Relaxed crystal structures

CaTiTeO6 (P312), relaxed in HSE06:
{"group": "P312", "cell": {"a": 5.145, "c": 5.036}, "sites": [["Ca", "1a", 0, 0, 0], ["Ti", "1d", "1/3", "2/3", 0.5], ["Te", "1f", "2/3", "1/3", 0.5], ["O", "6l", 0.3768, 0.0063, 0.7104]]}

Ti3SnO8 (Cmmm), relaxed in HSE06:
{"group": "Cmmm", "cell": {"a": 6.542, "b": 6.539, "c": 6.018}, "sites": [["Sn", "2a", 0, 0, 0], ["Ti", "2d", 0, 0, 0.5], ["Ti", "4l", 0, 0.5, 0.255], ["O", "4g", 0.3128, 0, 0], ["O", "4h", 0.3059, 0, 0.5], ["O", "8n", 0, 0.1994, 0.2619]]}

SrTi(AsO4)2 (C2/m), relaxed in HSE06:
{"group": "C2/m", "cell": {"a": 8.315, "b": 5.449, "c": 7.459, "beta": 92.42}, "sites": [["Sr", "2a", 0, 0, 0], ["Ti", "2c", 0, 0, 0.5], ["As", "4i", 0.3635, 0, 0.7155], ["O", "4i", 0.2242, 0, 0.5463], ["O", "4i", 0.2965, 0, 0.9201], ["O", "8j", 0.0204, 0.2464, 0.3083]]}
